Relaxed surfaces of ZrScRuRhTe2 (P21/m)

Miller indices refer to the conventional cell with roughly a = 7.0 Å, b = 4.3 Å, c = 7.9 Å, beta = 90.0°. A slab's termination, or an adsorbate's site, needn't be the most stable one. Unless it was free, the lattice is the bulk crystal's, which may come from another functional.

A (10-1) slab (8 Rh, 8 Ru, 8 Sc, 16 Te and 8 Zr atoms), relaxed in RPBE with the first 35 atoms held:
48
Lattice="8.5493 0 0 0 10.604 0 0 0 25.3917" pbc="T T F"
Te 5.343 1.706 5.703
Te 5.343 6.575 5.946
Sc 1.069 6.72 6.514
Zr 3.574 4.13 6.84
Zr 7.113 4.13 6.84
Sc 5.343 9.443 6.793
Te 1.069 2.399 7.193
Rh 3.348 1.166 7.346
Rh 7.339 1.166 7.346
Ru 3.29 6.847 7.768
Ru 7.397 6.847 7.768
Ru 1.069 4.859 8.238
Ru 5.343 4.821 8.52
Te 3.145 9.374 8.672
Te 7.542 9.374 8.672
Rh 1.069 0.314 9.184
Rh 5.343 0.314 9.184
Sc 3.206 2.488 9.587
Sc 7.481 2.488 9.587
Zr 1.069 7.539 9.769
Zr 5.343 7.539 9.769
Te 3.206 5.341 9.986
Te 7.481 5.341 9.986
Te 1.069 1.712 11.446
Te 5.343 1.712 11.446
Zr 3.206 10.119 11.663
Zr 7.481 10.119 11.663
Sc 1.069 4.566 11.845
Sc 5.343 4.566 11.845
Rh 3.206 6.74 12.248
Rh 7.481 6.74 12.248
Te 1.069 8.31 12.634
Te 5.343 8.31 12.634
Ru 3.206 2.148 12.991
Ru 7.481 2.148 12.991
Ru 1.069 0.211 13.616
Ru 5.343 0.21 13.623
Rh 5.343 6.157 14.103
Rh 1.069 6.14 14.169
Te 3.221 4.63 14.321
Te 7.466 4.63 14.321
Zr 1.069 2.626 14.686
Zr 5.343 2.626 14.71
Sc 3.067 8.193 14.778
Sc 7.62 8.193 14.778
Te 3.211 0.445 15.414
Te 7.476 0.445 15.414
Te 1.069 7.408 16.66

A (10-1) slab with C added as an adsorbate (1 C, 8 Rh, 8 Ru, 8 Sc, 16 Te and 8 Zr atoms), relaxed in RPBE with the first 29 atoms held:
49
Lattice="8.5493 0 0 0 10.604 0 0 0 25.3917" pbc="T T F"
Te 1.069 7.409 6.23
Te 3.212 0.451 7.47
Te 7.474 0.451 7.47
Sc 3.062 8.205 8.115
Sc 7.624 8.205 8.115
Zr 1.069 2.624 8.212
Zr 5.343 2.624 8.189
Te 3.221 4.63 8.57
Te 7.466 4.63 8.57
Rh 1.069 6.138 8.723
Rh 5.343 6.157 8.789
Ru 1.069 0.188 9.254
Ru 5.343 0.188 9.254
Ru 3.206 2.148 9.901
Ru 7.481 2.148 9.901
Te 1.069 8.31 10.258
Te 5.343 8.31 10.258
Rh 3.206 6.74 10.644
Rh 7.481 6.74 10.644
Sc 1.069 4.566 11.046
Sc 5.343 4.566 11.046
Zr 3.206 10.119 11.229
Zr 7.481 10.119 11.229
Te 1.069 1.712 11.446
Te 5.343 1.712 11.446
Te 3.206 5.341 12.906
Te 7.481 5.341 12.906
Zr 1.069 7.539 13.122
Zr 5.343 7.539 13.122
Sc 3.299 2.385 13.388
Sc 7.387 2.385 13.388
Rh 5.343 0.071 13.54
Rh 1.069 0.335 13.644
Ru 5.343 4.798 14.313
Te 3.125 9.353 14.262
Te 7.562 9.353 14.262
Ru 1.069 4.857 14.604
C 1.069 6.908 15.234
Ru 3.112 6.722 15.269
Ru 7.575 6.722 15.269
Rh 3.356 1.151 15.543
Rh 7.33 1.151 15.543
Te 1.069 2.475 15.954
Zr 3.642 4.106 16.075
Zr 7.044 4.106 16.075
Sc 5.343 9.569 16.086
Te 5.343 6.63 16.936
Sc 1.069 5.804 17.027
Te 5.343 1.747 17.258

A (10-1) slab with C added as an adsorbate (1 C, 8 Rh, 8 Ru, 8 Sc, 16 Te and 8 Zr atoms), relaxed in RPBE with the first 29 atoms held:
49
Lattice="8.5493 0 0 0 10.604 0 0 0 25.3917" pbc="T T F"
Te 1.069 7.409 6.23
Te 3.212 0.451 7.47
Te 7.474 0.451 7.47
Sc 3.062 8.205 8.115
Sc 7.624 8.205 8.115
Zr 1.069 2.624 8.212
Zr 5.343 2.624 8.189
Te 3.221 4.63 8.57
Te 7.466 4.63 8.57
Rh 1.069 6.138 8.723
Rh 5.343 6.157 8.789
Ru 1.069 0.188 9.254
Ru 5.343 0.188 9.254
Ru 3.206 2.148 9.901
Ru 7.481 2.148 9.901
Te 1.069 8.31 10.258
Te 5.343 8.31 10.258
Rh 3.206 6.74 10.644
Rh 7.481 6.74 10.644
Sc 1.069 4.566 11.046
Sc 5.343 4.566 11.046
Zr 3.206 10.119 11.229
Zr 7.481 10.119 11.229
Te 1.069 1.712 11.446
Te 5.343 1.712 11.446
Te 3.206 5.341 12.906
Te 7.481 5.341 12.906
Zr 1.069 7.539 13.122
Zr 5.343 7.539 13.122
Sc 3.408 2.374 13.444
Rh 5.369 0.041 13.539
Sc 7.294 2.395 13.463
Rh 1.132 0.482 13.707
Te 7.648 9.409 14.183
Te 3.135 9.397 14.282
Ru 5.34 4.69 14.402
Ru 0.996 4.954 14.95
Ru 3.022 6.876 15.007
Ru 7.144 6.928 15.031
Rh 3.37 1.102 15.587
Rh 7.328 1.065 15.562
Te 1.053 2.376 15.812
Sc 5.476 9.187 16.07
Zr 3.715 3.983 16.23
Zr 7.094 4.206 16.174
C 2.334 5.618 16.358
Sc 0.676 7.08 16.526
Te 5.381 1.576 17.255
Te 6.491 6.751 17.723

A (10-1) slab with C added as an adsorbate (1 C, 8 Rh, 8 Ru, 8 Sc, 16 Te and 8 Zr atoms), relaxed in RPBE with the first 29 atoms held:
49
Lattice="8.5493 0 0 0 10.604 0 0 0 25.3917" pbc="T T F"
Te 1.069 7.409 6.23
Te 3.212 0.451 7.47
Te 7.474 0.451 7.47
Sc 3.062 8.205 8.115
Sc 7.624 8.205 8.115
Zr 1.069 2.624 8.212
Zr 5.343 2.624 8.189
Te 3.221 4.63 8.57
Te 7.466 4.63 8.57
Rh 1.069 6.138 8.723
Rh 5.343 6.157 8.789
Ru 1.069 0.188 9.254
Ru 5.343 0.188 9.254
Ru 3.206 2.148 9.901
Ru 7.481 2.148 9.901
Te 1.069 8.31 10.258
Te 5.343 8.31 10.258
Rh 3.206 6.74 10.644
Rh 7.481 6.74 10.644
Sc 1.069 4.566 11.046
Sc 5.343 4.566 11.046
Zr 3.206 10.119 11.229
Zr 7.481 10.119 11.229
Te 1.069 1.712 11.446
Te 5.343 1.712 11.446
Te 3.206 5.341 12.906
Te 7.481 5.341 12.906
Zr 1.069 7.539 13.122
Zr 5.343 7.539 13.122
Sc 7.423 2.402 13.331
Sc 3.277 2.382 13.388
Rh 5.354 0.072 13.473
Rh 1.055 0.292 13.661
Te 7.51 9.347 14.337
Te 3.175 9.421 14.276
Ru 5.363 4.969 14.425
Ru 1.071 4.74 14.556
Ru 3.223 6.908 14.914
Ru 7.526 6.81 15.05
Rh 7.327 1.209 15.442
Rh 3.338 1.186 15.484
Te 1.062 2.377 15.756
Zr 7.152 4.131 16.099
Zr 3.514 4.249 16.165
Sc 1.194 6.556 16.586
Sc 5.227 7.008 16.592
C 3.294 6.199 16.945
Te 5.337 1.87 17.048
Te 7.406 6.133 18.242

A (10-1) slab (8 Rh, 8 Ru, 8 Sc, 16 Te and 8 Zr atoms), relaxed in RPBE with the first 29 atoms held:
48
Lattice="8.5493 0 0 0 10.604 0 0 0 25.3917" pbc="T T F"
Te 1.069 7.409 6.23
Te 3.212 0.451 7.47
Te 7.474 0.451 7.47
Sc 3.062 8.205 8.115
Sc 7.624 8.205 8.115
Zr 1.069 2.624 8.212
Zr 5.343 2.624 8.189
Te 3.221 4.63 8.57
Te 7.466 4.63 8.57
Rh 1.069 6.138 8.723
Rh 5.343 6.157 8.789
Ru 1.069 0.188 9.254
Ru 5.343 0.188 9.254
Ru 3.206 2.148 9.901
Ru 7.481 2.148 9.901
Te 1.069 8.31 10.258
Te 5.343 8.31 10.258
Rh 3.206 6.74 10.644
Rh 7.481 6.74 10.644
Sc 1.069 4.566 11.046
Sc 5.343 4.566 11.046
Zr 3.206 10.119 11.229
Zr 7.481 10.119 11.229
Te 1.069 1.712 11.446
Te 5.343 1.712 11.446
Te 3.206 5.341 12.906
Te 7.481 5.341 12.906
Zr 1.069 7.539 13.122
Zr 5.343 7.539 13.122
Sc 3.365 2.398 13.408
Sc 7.321 2.398 13.408
Rh 5.343 0.058 13.566
Rh 1.069 0.44 13.69
Te 3.086 9.347 14.248
Te 7.6 9.347 14.248
Ru 5.343 4.76 14.387
Ru 1.069 4.847 14.669
Ru 3.307 6.816 15.129
Ru 7.379 6.816 15.129
Rh 3.369 1.093 15.55
Rh 7.318 1.093 15.55
Te 1.069 2.383 15.721
Zr 3.583 4.114 16.088
Zr 7.103 4.114 16.088
Sc 5.343 9.404 16.066
Sc 1.069 6.682 16.378
Te 5.343 6.569 16.966
Te 5.343 1.671 17.219
